Relaxed crystal structures

Ti7TaAu8 (P4mm), relaxed in r2SCAN:
{"group": "P4mm", "cell": {"a": 6.657, "c": 6.099}, "sites": [["Au", "4d", 0.2526, 0.2526, 0.136], ["Ta", "1a", 0, 0, 0.3653], ["Ti", "1b", 0.5, 0.5, 0.3646], ["Ti", "2c", 0.5, 0, 0.3636], ["Ti", "4d", 0.2498, 0.2498, 0.636], ["Au", "1a", 0, 0, 0.8654], ["Au", "1b", 0.5, 0.5, 0.8583], ["Au", "2c", 0.5, 0, 0.8591]]}

Ti2TaAu2C2 (R-3m), relaxed in r2SCAN:
{"group": "R-3m", "cell": {"a": 3.135, "c": 33.872}, "sites": [["Ta", "3a", 0, 0, 0], ["C", "6c", "2/3", "1/3", 0.0393], ["Ti", "6c", "1/3", "2/3", 0.0706], ["Au", "6c", 0, 0, 0.1328]]}

Ti4Ta2PtAu3C4 (R-3m), relaxed in r2SCAN:
{"group": "R-3m", "cell": {"a": 6.229, "c": 33.869}, "sites": [["Ta", "3a", 0, 0, 0], ["Ta", "9e", 0.5, 0, 0], ["C", "6c", "2/3", "1/3", 0.0396], ["C", "18h", 0.1671, 0.8329, 0.0393], ["Ti", "6c", "1/3", "2/3", 0.0711], ["Ti", "18h", 0.8355, 0.1645, 0.0716], ["Pt", "6c", 0, 0, 0.1291], ["Au", "18h", 0.5026, 0.4974, 0.1339]]}

Ti2TaAu3C2 (R-3m), relaxed in r2SCAN:
{"group": "R-3m", "cell": {"a": 3.126, "c": 40.448}, "sites": [["Ta", "3a", 0, 0, 0], ["C", "6c", "1/3", "2/3", 0.0329], ["Ti", "6c", "2/3", "1/3", 0.0595], ["Au", "6c", 0, 0, 0.1113], ["Au", "3b", 0, 0, 0.5]]}

Ti8Ta4PtAu11C8 (R-3m), relaxed in r2SCAN:
{"group": "R-3m", "cell": {"a": 6.231, "c": 40.483}, "sites": [["Ta", "3a", 0, 0, 0], ["Ta", "9e", 0.5, 0, 0], ["C", "6c", "1/3", "2/3", 0.0329], ["C", "18h", 0.8332, 0.1668, 0.033], ["Ti", "6c", "2/3", "1/3", 0.0599], ["Ti", "18h", 0.1667, 0.8333, 0.0595], ["Au", "6c", 0, 0, 0.1111], ["Au", "18h", 0.4968, 0.5032, 0.1116], ["Pt", "3b", 0, 0, 0.5], ["Au", "9d", 0.5, 0, 0.5]]}

Ti17Ta3PtAu11C16 (P-3m1), relaxed in r2SCAN:
{"group": "P-3m1", "cell": {"a": 6.193, "c": 18.502}, "sites": [["Ta", "1a", 0, 0, 0], ["Ti", "3e", 0.5, 0, 0], ["C", "2d", "1/3", "2/3", 0.0683], ["C", "6i", 0.8334, 0.1666, 0.068], ["Ta", "2d", "2/3", "1/3", 0.1329], ["Ti", "6i", 0.1679, 0.8321, 0.1332], ["C", "2c", 0, 0, 0.206], ["C", "6i", 0.4994, 0.5006, 0.2062], ["Ti", "2d", "1/3", "2/3", 0.2644], ["Ti", "6i", 0.8346, 0.1654, 0.2642], ["Au", "2d", "2/3", "1/3", 0.377], ["Au", "6i", 0.1637, 0.8363, 0.3786], ["Pt", "1b", 0, 0, 0.5], ["Au", "3f", 0.5, 0, 0.5]]}

Ti9Ta3Pd2Au14C8 (P-3m1), relaxed in r2SCAN:
{"group": "P-3m1", "cell": {"a": 6.182, "c": 15.745}, "sites": [["Ti", "1a", 0, 0, 0], ["Ta", "3e", 0.5, 0, 0], ["C", "2d", "1/3", "2/3", 0.0846], ["C", "6i", 0.834, 0.166, 0.0842], ["Ti", "2d", "2/3", "1/3", 0.154], ["Ti", "6i", 0.1659, 0.8341, 0.1529], ["Au", "2c", 0, 0, 0.288], ["Au", "6i", 0.4978, 0.5022, 0.288], ["Pd", "2d", "1/3", "2/3", 0.431], ["Au", "6i", 0.8314, 0.1686, 0.4312]]}

Ti12Ta8PdPt2Au9C16 (P-3m1), relaxed in r2SCAN:
{"group": "P-3m1", "cell": {"a": 6.191, "c": 18.654}, "sites": [["Ti", "1a", 0, 0, 0], ["Ti", "3e", 0.5, 0, 0], ["C", "2d", "1/3", "2/3", 0.0669], ["C", "6i", 0.8335, 0.1665, 0.0668], ["Ta", "2d", "2/3", "1/3", 0.1367], ["Ta", "6i", 0.1663, 0.8337, 0.1368], ["C", "2c", 0, 0, 0.2085], ["C", "6i", 0.4997, 0.5003, 0.2077], ["Ti", "2d", "1/3", "2/3", 0.2674], ["Ti", "6i", 0.831, 0.169, 0.2687], ["Pt", "2d", "2/3", "1/3", 0.374], ["Au", "6i", 0.1658, 0.8342, 0.381], ["Pd", "1b", 0, 0, 0.5], ["Au", "3f", 0.5, 0, 0.5]]}

Ti17Ta3PtAu11C16 (P3m1), relaxed in r2SCAN:
{"group": "P3m1", "cell": {"a": 6.19, "c": 18.52}, "sites": [["Ta", "1a", 0, 0, 0], ["Ti", "3d", 0.4999, 0.5001, -0.0001], ["C", "1b", "1/3", "2/3", 0.0683], ["C", "3d", 0.8335, 0.1665, 0.0681], ["Ta", "1c", "2/3", "1/3", 0.1324], ["Ti", "3d", 0.1674, 0.8326, 0.1334], ["C", "1a", 0, 0, 0.2064], ["C", "3d", 0.4994, 0.5006, 0.2056], ["Ti", "1b", "1/3", "2/3", 0.2637], ["Ti", "3d", 0.8324, 0.1676, 0.2652], ["Pt", "1c", "2/3", "1/3", 0.3705], ["Au", "3d", 0.1674, 0.8326, 0.3785], ["Au", "1a", 0, 0, 0.5005], ["Au", "3d", 0.5039, 0.4961, 0.4989], ["Au", "1b", "1/3", "2/3", 0.621], ["Au", "3d", 0.833, 0.167, 0.6223], ["Ti", "1c", "2/3", "1/3", 0.7365], ["Ti", "3d", 0.1655, 0.8345, 0.7359], ["C", "1a", 0, 0, 0.794], ["C", "3d", 0.5004, 0.4996, 0.7941], ["Ta", "1b", "1/3", "2/3", 0.8672], ["Ti", "3d", 0.8322, 0.1678, 0.8669], ["C", "1c", "2/3", "1/3", 0.9318], ["C", "3d", 0.1666, 0.8334, 0.9321]]}

Ti17Ta3PtAu11C16 (Cm), relaxed in r2SCAN:
{"group": "Cm", "cell": {"a": 10.726, "b": 6.196, "c": 18.485, "beta": 90}, "sites": [["Ti", "2a", 0, 0, 0], ["Ti", "2a", 0.5002, 0, 0.0014], ["Ti", "4b", 0.2502, 0.2505, -0.0001], ["C", "2a", 0.335, 0, 0.0678], ["C", "2a", 0.8346, 0, 0.068], ["C", "4b", 0.5823, 0.2494, 0.0671], ["Ta", "2a", 0.6677, 0, 0.1332], ["Ta", "2a", 0.1675, 0, 0.1335], ["Ti", "4b", 0.9167, 0.2497, 0.1328], ["C", "2a", 0.0002, 0, 0.2064], ["C", "2a", 0.5001, 0, 0.2068], ["C", "4b", 0.2509, 0.2497, 0.2067], ["Ti", "2a", 0.3349, 0, 0.2652], ["Ti", "2a", 0.8349, 0, 0.2647], ["Ti", "4b", 0.5827, 0.2502, 0.2653], ["Au", "2a", 0.667, 0, 0.3781], ["Au", "2a", 0.164, 0, 0.3793], ["Au", "4b", 0.9183, 0.2455, 0.3795], ["Pt", "2a", 0.0004, 0, 0.5009], ["Au", "2a", 0.5002, 0, 0.5008], ["Au", "4b", 0.2502, 0.2498, 0.5009], ["Au", "2a", 0.3337, 0, 0.6238], ["Au", "2a", 0.8365, 0, 0.6223], ["Au", "4b", 0.0821, 0.2458, 0.6224], ["Ti", "2a", 0.6666, 0, 0.7367], ["Ti", "2a", 0.1654, 0, 0.7368], ["Ti", "4b", 0.9172, 0.2482, 0.7367], ["C", "2a", 0.0002, 0, 0.7948], ["C", "2a", 0.5005, 0, 0.7948], ["C", "4b", 0.2498, 0.2504, 0.7946], ["Ta", "2a", 0.3335, 0, 0.8683], ["Ti", "2a", 0.833, 0, 0.8687], ["Ti", "4b", 0.5834, 0.2492, 0.8684], ["C", "2a", 0.6673, 0, 0.9321], ["C", "2a", 0.1659, 0, 0.9328], ["C", "4b", 0.917, 0.2479, 0.9325]]}
